Relaxed surfaces of MnNi4Be3 (P4/mmm)

Miller indices refer to the conventional cell with roughly a = 2.6 Å, c = 11.3 Å. A slab's termination, or an adsorbate's site, needn't be the most stable one. Unless it was free, the lattice is the bulk crystal's, which may come from another functional.

A (104) slab (36 Be, 12 Mn and 48 Ni atoms), relaxed in r2SCAN:
96
Lattice="5.1392 0 0 0 15.395 0 0 0 24.3301" pbc="T T F"
Be 0 2.82 7.248
Be 2.57 2.82 7.248
Ni 1.285 4.667 7.242
Ni 3.854 4.667 7.242
Mn 0 6.887 7.267
Mn 2.57 6.887 7.267
Be 0 14.541 7.345
Be 2.57 14.541 7.345
Ni 1.285 0.987 7.378
Ni 3.854 0.987 7.378
Be 0 10.86 7.518
Be 2.57 10.86 7.518
Ni 1.285 12.709 7.542
Ni 3.854 12.709 7.542
Ni 1.285 9.043 7.695
Ni 3.854 9.043 7.695
Be 0 1.099 9.148
Be 2.57 1.099 9.148
Ni 1.285 2.93 9.076
Ni 3.854 2.93 9.076
Ni 1.285 14.638 9.208
Ni 3.854 14.638 9.208
Mn 0 5.132 9.284
Mn 2.57 5.132 9.284
Be 0 12.811 9.307
Be 2.57 12.811 9.307
Ni 1.285 10.975 9.384
Ni 3.854 10.975 9.384
Ni 1.285 7.298 9.529
Ni 3.854 7.298 9.529
Be 0 9.131 9.464
Be 2.57 9.131 9.464
Ni 1.285 1.201 10.967
Ni 3.854 1.201 10.967
Be 0 14.769 11.039
Be 2.57 14.769 11.039
Ni 1.285 12.919 11.133
Ni 3.854 12.919 11.133
Mn 0 3.396 11.21
Mn 2.57 3.396 11.21
Be 0 11.087 11.197
Be 2.57 11.087 11.197
Be 0 7.403 11.338
Be 2.57 7.403 11.338
Ni 1.285 9.254 11.3
Ni 3.854 9.254 11.3
Ni 1.285 5.581 11.461
Ni 3.854 5.581 11.461
Ni 1.285 14.871 12.869
Ni 3.854 14.871 12.869
Ni 1.285 11.198 13.03
Ni 3.854 11.198 13.03
Be 0 13.048 12.992
Be 2.57 13.048 12.992
Mn 0 1.661 13.12
Mn 2.57 1.661 13.12
Be 0 9.364 13.133
Be 2.57 9.364 13.133
Ni 1.285 7.532 13.197
Ni 3.854 7.532 13.197
Be 0 5.683 13.291
Be 2.57 5.683 13.291
Ni 1.285 3.856 13.363
Ni 3.854 3.856 13.363
Ni 1.285 13.154 14.801
Ni 3.854 13.154 14.801
Ni 1.285 9.476 14.946
Ni 3.854 9.476 14.946
Be 0 11.32 14.866
Be 2.57 11.32 14.866
Be 0 7.64 15.023
Be 2.57 7.64 15.023
Mn 0 15.319 15.046
Mn 2.57 15.319 15.046
Ni 1.285 5.814 15.122
Ni 3.854 5.814 15.122
Be 0 3.957 15.182
Be 2.57 3.957 15.182
Ni 1.285 2.127 15.254
Ni 3.854 2.127 15.254
Ni 1.285 11.409 16.635
Ni 3.854 11.409 16.635
Ni 1.285 7.743 16.788
Ni 3.854 7.743 16.788
Be 0 9.592 16.812
Be 2.57 9.592 16.812
Ni 1.285 4.07 16.952
Ni 3.854 4.07 16.952
Be 0 5.911 16.985
Be 2.57 5.911 16.985
Ni 1.285 0.389 17.088
Ni 3.854 0.389 17.088
Be 0 2.237 17.082
Be 2.57 2.237 17.082
Mn 0 13.565 17.063
Mn 2.57 13.565 17.063

A (110) slab (18 Be, 6 Mn and 24 Ni atoms), relaxed in r2SCAN:
48
Lattice="3.6339 0 0 0 11.4613 0 0 0 23.3648" pbc="T T F"
Mn 0 0 6.981
Be 0 3.162 7.134
Be 0 5.731 7.102
Be 0 8.3 7.134
Ni 1.817 1.874 7.234
Ni 1.817 4.451 7.217
Ni 1.817 7.01 7.217
Ni 1.817 9.587 7.234
Mn 1.817 0 8.889
Ni 0 1.794 8.935
Ni 0 9.667 8.935
Be 1.817 3.125 8.986
Ni 0 4.437 8.979
Be 1.817 5.731 8.983
Ni 0 7.024 8.979
Be 1.817 8.337 8.986
Mn 0 0 10.752
Ni 1.817 1.786 10.768
Be 0 3.08 10.761
Ni 1.817 4.424 10.789
Be 0 5.731 10.774
Ni 1.817 7.037 10.789
Be 0 8.381 10.761
Ni 1.817 9.676 10.768
Mn 1.817 0 12.613
Ni 0 1.786 12.597
Be 1.817 3.08 12.604
Ni 0 4.424 12.576
Be 1.817 5.731 12.591
Ni 0 7.037 12.576
Be 1.817 8.381 12.604
Ni 0 9.676 12.597
Ni 1.817 1.794 14.43
Be 0 3.125 14.379
Ni 1.817 4.437 14.386
Be 0 5.731 14.382
Ni 1.817 7.024 14.386
Be 0 8.337 14.379
Ni 1.817 9.667 14.43
Mn 0 0 14.476
Ni 0 1.874 16.131
Ni 0 4.451 16.148
Ni 0 7.01 16.148
Ni 0 9.587 16.131
Be 1.817 3.162 16.231
Be 1.817 8.3 16.231
Be 1.817 5.731 16.263
Mn 1.817 0 16.384

A (001) slab (6 Be, 2 Mn and 8 Ni atoms), relaxed in r2SCAN with the first 6 atoms held:
16
Lattice="3.6339 0 0 0 3.6339 0 0 0 23.9454" pbc="T T F"
Be 0 0 10.235
Be 1.817 1.817 10.235
Ni 1.817 0 11.566
Ni 0 1.817 11.566
Be 0 0 12.871
Be 1.817 1.817 12.871
Mn 0 0 7.126
Mn 1.817 1.817 7.126
Ni 1.817 0 8.91
Ni 0 1.817 8.91
Ni 1.817 0 14.174
Ni 0 1.817 14.174
Be 0 0 15.534
Be 1.817 1.817 15.534
Ni 1.817 0 16.76
Ni 0 1.817 16.76

A (103) slab (30 Be, 10 Mn and 40 Ni atoms), relaxed in r2SCAN with the first 30 atoms held:
80
Lattice="5.1392 0 0 2.5696 13.8125 0 0 0 24.6031" pbc="T T F"
Mn 2.57 9.51 10.338
Mn 5.139 9.51 10.338
Ni 3.854 7.303 10.402
Ni 6.424 7.303 10.402
Be 2.57 5.508 10.743
Be 5.139 5.508 10.743
Ni 1.285 3.687 11.067
Ni 3.854 3.687 11.067
Be 2.57 1.887 11.404
Be 5.139 1.887 11.404
Ni 1.285 0.087 11.742
Ni 3.854 0.087 11.742
Be 2.57 12.079 12.066
Be 5.139 12.079 12.066
Ni 3.854 10.283 12.407
Ni 6.424 10.283 12.407
Ni 1.285 5.869 12.534
Ni 3.854 5.869 12.534
Mn 2.57 8.076 12.47
Mn 5.139 8.076 12.47
Be 2.57 4.074 12.875
Be 5.139 4.074 12.875
Ni 1.285 2.253 13.199
Ni 3.854 2.253 13.199
Be 2.57 0.453 13.537
Be 5.139 0.453 13.537
Ni 3.854 12.466 13.874
Ni 6.424 12.466 13.874
Be 2.57 10.644 14.198
Be 5.139 10.644 14.198
Be 2.57 4.636 7.268
Be 5.139 4.636 7.268
Ni 1.285 2.945 7.561
Ni 3.854 2.945 7.561
Be 2.57 1.119 7.773
Be 5.139 1.119 7.773
Mn 2.57 11.004 8.088
Mn 5.139 11.004 8.088
Ni 3.854 13.179 8.217
Ni 6.424 13.179 8.217
Ni 3.854 8.821 8.374
Ni 6.424 8.821 8.374
Be 2.57 6.989 8.586
Be 5.139 6.989 8.586
Ni 1.285 5.195 8.912
Ni 3.854 5.195 8.912
Be 2.57 3.354 9.28
Be 5.139 3.354 9.28
Ni 1.285 1.526 9.614
Ni 3.854 1.526 9.614
Be 2.57 13.519 9.949
Be 5.139 13.519 9.949
Ni 3.854 11.705 10.276
Ni 6.424 11.705 10.276
Ni 3.854 8.846 14.527
Ni 6.424 8.846 14.527
Mn 2.57 6.624 14.62
Mn 5.139 6.624 14.62
Ni 1.285 4.433 14.667
Ni 3.854 4.433 14.667
Be 2.57 2.624 15.001
Be 5.139 2.624 15.001
Ni 1.285 0.799 15.308
Ni 3.854 0.799 15.308
Be 2.57 12.777 15.638
Be 5.139 12.777 15.638
Ni 3.854 10.985 16.015
Ni 6.424 10.985 16.015
Be 2.57 9.188 16.315
Be 5.139 9.188 16.315
Ni 3.854 7.349 16.574
Ni 6.424 7.349 16.574
Ni 1.285 2.943 16.738
Ni 3.854 2.943 16.738
Mn 2.57 5.144 16.852
Mn 5.139 5.144 16.852
Be 2.57 1.161 17.109
Be 5.139 1.161 17.109
Ni 3.854 13.163 17.318
Ni 6.424 13.163 17.318

A (102) slab (30 Be, 10 Mn and 40 Ni atoms), relaxed in r2SCAN with the first 28 atoms held:
80
Lattice="5.1392 0 0 0 12.5608 0 0 0 25.8025" pbc="T T F"
Be 0 5.531 11.001
Be 2.57 5.531 11.001
Be 0 12.231 11.189
Be 2.57 12.231 11.189
Ni 1.285 3.791 11.628
Ni 3.854 3.791 11.628
Ni 1.285 10.52 11.829
Ni 3.854 10.52 11.829
Be 0 2.075 12.267
Be 2.57 2.075 12.267
Mn 0 8.355 12.267
Mn 2.57 8.355 12.267
Ni 1.285 6.191 12.704
Ni 3.854 6.191 12.704
Ni 1.285 0.359 12.905
Ni 3.854 0.359 12.905
Be 0 4.48 13.345
Be 2.57 4.48 13.345
Be 0 11.18 13.533
Be 2.57 11.18 13.533
Ni 1.285 2.74 13.973
Ni 3.854 2.74 13.973
Ni 1.285 9.468 14.174
Ni 3.854 9.468 14.174
Be 0 1.024 14.612
Be 2.57 1.024 14.612
Mn 0 7.304 14.612
Mn 2.57 7.304 14.612
Ni 1.285 0.138 7.302
Ni 3.854 0.138 7.302
Mn 0 10.53 7.478
Mn 2.57 10.53 7.478
Be 0 4.095 7.723
Be 2.57 4.095 7.723
Ni 1.285 8.402 8.096
Ni 3.854 8.402 8.096
Ni 1.285 2.453 8.201
Ni 3.854 2.453 8.201
Be 0 6.626 8.618
Be 2.57 6.626 8.618
Be 0 0.743 8.914
Be 2.57 0.743 8.914
Ni 1.285 4.9 9.247
Ni 3.854 4.9 9.247
Ni 1.285 11.558 9.501
Ni 3.854 11.558 9.501
Be 0 3.131 9.877
Be 2.57 3.131 9.877
Mn 0 9.412 9.915
Mn 2.57 9.412 9.915
Ni 1.285 7.232 10.356
Ni 3.854 7.232 10.356
Ni 1.285 1.42 10.592
Ni 3.854 1.42 10.592
Ni 1.285 5.161 15.047
Ni 3.854 5.161 15.047
Ni 1.285 11.866 15.218
Ni 3.854 11.866 15.218
Be 0 3.429 15.676
Be 2.57 3.429 15.676
Be 0 10.149 15.925
Be 2.57 10.149 15.925
Ni 1.285 1.688 16.292
Ni 3.854 1.688 16.292
Ni 1.285 8.385 16.516
Ni 3.854 8.385 16.516
Be 0 12.505 16.906
Be 2.57 12.505 16.906
Mn 0 6.23 17.071
Mn 2.57 6.23 17.071
Ni 1.285 4.049 17.332
Ni 3.854 4.049 17.332
Ni 1.285 10.819 17.624
Ni 3.854 10.819 17.624
Be 0 2.356 18.009
Be 2.57 2.356 18.009
Be 0 9.138 18.047
Be 2.57 9.138 18.047
Ni 1.285 0.601 18.51
Ni 3.854 0.601 18.51

A (111) slab (36 Be, 12 Mn and 48 Ni atoms), relaxed in r2SCAN:
96
Lattice="3.6339 0 0 0 23.2089 0 0 0 25.0474" pbc="T T F"
Mn 1.817 23.087 7.109
Ni 1.817 13.35 7.477
Ni 0 1.516 7.613
Be 1.817 2.771 7.626
Be 0 14.585 7.674
Ni 0 4.01 7.939
Ni 1.817 15.872 7.924
Be 1.817 5.274 7.974
Be 0 17.163 8.061
Ni 0 6.535 8.268
Be 1.817 7.831 8.37
Ni 1.817 18.393 8.393
Be 0 19.687 8.47
Ni 0 9.102 8.63
Mn 1.817 11.042 8.617
Ni 1.817 20.877 8.81
Mn 0 22.563 8.929
Ni 0 12.846 9.082
Ni 1.817 1.162 9.298
Be 1.817 14.179 9.384
Be 0 2.469 9.539
Ni 0 15.526 9.643
Ni 1.817 3.744 9.675
Be 0 5.023 9.854
Be 1.817 16.808 9.892
Ni 1.817 6.31 10.009
Ni 0 18.073 10.124
Be 0 7.625 10.186
Ni 1.817 8.958 10.315
Be 1.817 19.351 10.386
Mn 0 10.751 10.524
Ni 0 20.616 10.572
Mn 1.817 22.36 10.827
Ni 1.817 12.524 10.878
Ni 0 0.889 11.102
Be 0 13.813 11.089
Be 1.817 2.168 11.278
Ni 1.817 15.15 11.381
Ni 0 3.495 11.484
Be 1.817 4.779 11.618
Be 0 16.459 11.648
Ni 0 6.083 11.801
Ni 1.817 17.731 11.918
Be 1.817 7.424 11.951
Ni 0 8.7 12.131
Be 0 19.048 12.152
Mn 1.817 10.463 12.379
Ni 1.817 20.319 12.391
Ni 0 12.217 12.659
Mn 0 22.074 12.671
Ni 1.817 0.627 12.919
Be 1.817 13.488 12.898
Be 0 1.904 13.099
Ni 0 14.805 13.133
Ni 1.817 3.245 13.249
Be 0 4.548 13.432
Be 1.817 16.077 13.402
Ni 1.817 5.833 13.566
Ni 0 17.386 13.669
Be 0 7.159 13.772
Ni 1.817 8.438 13.948
Be 1.817 18.723 13.961
Mn 0 10.176 14.224
Ni 0 20.012 14.172
Ni 1.817 11.92 14.478
Mn 1.817 21.785 14.526
Ni 0 0.37 14.735
Be 0 13.186 14.664
Be 1.817 1.703 14.864
Ni 1.817 14.463 14.926
Ni 0 3.018 15.041
Be 1.817 4.305 15.196
Be 0 15.728 15.158
Ni 0 5.583 15.376
Ni 1.817 17.01 15.408
Be 1.817 6.858 15.511
Be 0 18.358 15.667
Ni 0 8.165 15.752
Ni 1.817 19.69 15.968
Mn 1.817 9.973 16.121
Ni 0 11.659 16.24
Ni 1.817 0.226 16.42
Mn 0 21.494 16.434
Be 1.817 12.849 16.58
Be 0 1.496 16.681
Ni 0 14.143 16.657
Ni 1.817 2.793 16.782
Be 1.817 15.373 16.989
Be 0 4.054 17.077
Ni 1.817 5.317 17.111
Ni 0 16.665 17.127
Be 0 6.556 17.425
Ni 1.817 7.811 17.437
Be 1.817 17.951 17.376
Ni 0 19.186 17.573
Mn 0 9.447 17.942
